Relaxed point defects in CaK2Au3As3 (P63/mmc)

Each is one defect in a periodic cell, named by the atoms that it adds and removes. Nearby atoms may have rearranged, and its site needn't be the most stable one. Unless it was free, the lattice is the bulk crystal's, which may come from another functional.

One Ca vacancy (As24Au24Ca7K16), relaxed in r2SCAN:
71
Lattice="-8.6661 0 0 4.3331 -7.5051 0 0 0 28.7084" pbc="T T T"
Ca -1.945 -3.556 0.025
Ca 1.943 -3.556 0.025
Ca -4.334 -0.046 0.006
As -4.334 -5.103 1.375
Au -2.173 -6.276 1.875
Au 2.171 -6.276 1.875
Au -4.334 -2.627 1.955
As -0.001 -4.993 2.143
Au -0.001 -2.428 2.168
As -6.45 -1.267 2.209
As -2.218 -1.267 2.209
K -4.334 -7.493 4.623
K -0.001 -7.483 4.649
K -2.156 -3.793 4.606
K 2.154 -3.793 4.606
As -4.334 -2.518 6.995
As -0.001 -2.513 7.016
Au -4.334 -5.012 7.137
Au -0.001 -5.006 7.172
Au -6.498 -1.258 7.185
Au -2.169 -1.258 7.185
As -2.168 -6.267 7.328
As 2.167 -6.267 7.328
K -6.498 -3.743 9.722
K -2.169 -3.743 9.722
K -4.334 -0.024 9.751
K -0.001 -0.023 9.752
As -4.334 -5.006 12.249
As -0.001 -5.006 12.249
As -6.5 -1.256 12.262
As -2.167 -1.256 12.262
Au -2.167 -6.257 12.37
Au 2.166 -6.257 12.37
Au -4.334 -2.507 12.374
Au -0.001 -2.507 12.375
Ca -2.168 -3.756 14.38
Ca 2.166 -3.756 14.38
Ca -4.334 -0.003 14.38
Ca -0.001 -0.002 14.38
Au -4.334 -5.004 16.386
Au -0.001 -5.004 16.388
Au -6.5 -1.253 16.39
Au -2.167 -1.253 16.39
As -2.166 -6.255 16.5
As 2.165 -6.255 16.5
As -4.334 -2.504 16.51
As -0.001 -2.504 16.509
K -4.334 -7.493 19.006
K -0.001 -7.491 19.02
K -2.164 -3.763 19.037
K 2.162 -3.763 19.037
As -6.507 -1.243 21.449
As -2.161 -1.243 21.449
Au -2.147 -6.249 21.598
Au 2.145 -6.249 21.598
As -4.334 -5.005 21.58
Au -4.334 -2.495 21.603
Au -0.001 -2.508 21.607
As -0.001 -4.991 21.873
K -4.334 -7.454 24.131
K -4.334 -0.047 24.144
K -6.426 -3.738 24.155
K -2.242 -3.738 24.155
As -0.001 -2.477 26.472
Au -0.001 -4.994 26.646
As -2.173 -6.221 26.739
As 2.171 -6.221 26.739
As -4.334 -2.545 26.728
Au -6.501 -1.213 26.7
Au -2.167 -1.213 26.7
Au -4.334 -5.108 27.46
